Relaxed structures from a DFT study of anatase TiO2 with 2 Ga for Ti and 1 O vacancy in 8 formula units; lowest arrangement found, stress-free

They can include metastable forms, forms that only their symmetry keeps from distorting, and reference structures, such as a clean host or a free molecule. Many lattices were held, and may come from another functional. Learned potentials proposed many of the starting structures, and made any amorphous part.

A crystal, started in the anatase structure (Ga2Ti6O15), loosely relaxed in PBEsol with the lattice free:
{"group": "Cm", "cell": {"a": 7.683, "b": 7.188, "c": 10.091, "beta": 95.55}, "sites": [["Ga", "2a", 0.2129, 0.5, 0.2254], ["Ga", "2a", 0.478, 0, 0.5002], ["O", "2a", 0.0072, 0.5, 0.3081], ["O", "2a", 0.2406, 0, 0.4234], ["O", "2a", 0.278, 0.5, 0.0458], ["O", "2a", 0.3207, 0, 0.0393], ["O", "2a", 0.3792, 0.5, 0.3675], ["O", "2a", 0.4346, 0, 0.7035], ["O", "2a", 0.4671, 0.5, 0.6904], ["O", "4b", 0.011, 0.2323, 0.9416], ["O", "4b", 0.0424, 0.2611, 0.5537], ["O", "4b", 0.2016, 0.2337, 0.1829], ["O", "4b", 0.2377, 0.2648, 0.7962], ["Ti", "2a", 0.0323, 0, 0.5035], ["Ti", "2a", 0.2776, 0, 0.2351], ["Ti", "4b", 0.2633, 0.2484, 0.9858], ["Ti", "4b", 0.485, 0.2484, 0.7494]]}

A crystal, started in the anatase structure (Ga2Ti6O15), relaxed in PBEsol with the lattice free:
{"group": "C2/m", "cell": {"a": 7.726, "b": 7.259, "c": 10.027, "beta": 93.82}, "sites": [["Ga", "4i", 0.0942, 0, 0.1335], ["O", "2b", 0, 0.5, 0], ["O", "4i", 0.0717, 0, 0.3392], ["O", "4i", 0.1122, 0.5, 0.3283], ["O", "4i", 0.1378, 0, 0.942], ["O", "8j", 0.1336, 0.2667, 0.576], ["O", "8j", 0.1535, 0.241, 0.1821], ["Ti", "4i", 0.1578, 0.5, 0.1382], ["Ti", "8j", 0.1162, 0.2476, 0.3838]]}

A crystal, started in the anatase structure (Ga2Ti6O15), relaxed in r2SCAN+rVV10 with the lattice free:
{"group": "C2/m", "cell": {"a": 7.67, "b": 7.18, "c": 10.115, "beta": 95.51}, "sites": [["Ga", "4i", 0.0999, 0, 0.1319], ["O", "2b", 0, 0.5, 0], ["O", "4i", 0.0569, 0, 0.3337], ["O", "4i", 0.101, 0.5, 0.3237], ["O", "4i", 0.1359, 0, 0.9431], ["O", "8j", 0.1366, 0.2691, 0.5732], ["O", "8j", 0.1658, 0.239, 0.1842], ["Ti", "4i", 0.1623, 0.5, 0.1385], ["Ti", "8j", 0.112, 0.2473, 0.3821]]}

A crystal, started in the anatase structure (Ga2Ti6O15), relaxed in LDA with the lattice free:
{"group": "C2/m", "cell": {"a": 7.617, "b": 7.149, "c": 10.017, "beta": 95.14}, "sites": [["Ga", "4i", 0.0984, 0, 0.1325], ["O", "2b", 0, 0.5, 0], ["O", "4i", 0.0595, 0, 0.3344], ["O", "4i", 0.1029, 0.5, 0.3252], ["O", "4i", 0.1367, 0, 0.9433], ["O", "8j", 0.1359, 0.2679, 0.5742], ["O", "8j", 0.1621, 0.24, 0.1843], ["Ti", "4i", 0.161, 0.5, 0.139], ["Ti", "8j", 0.1112, 0.2475, 0.3826]]}
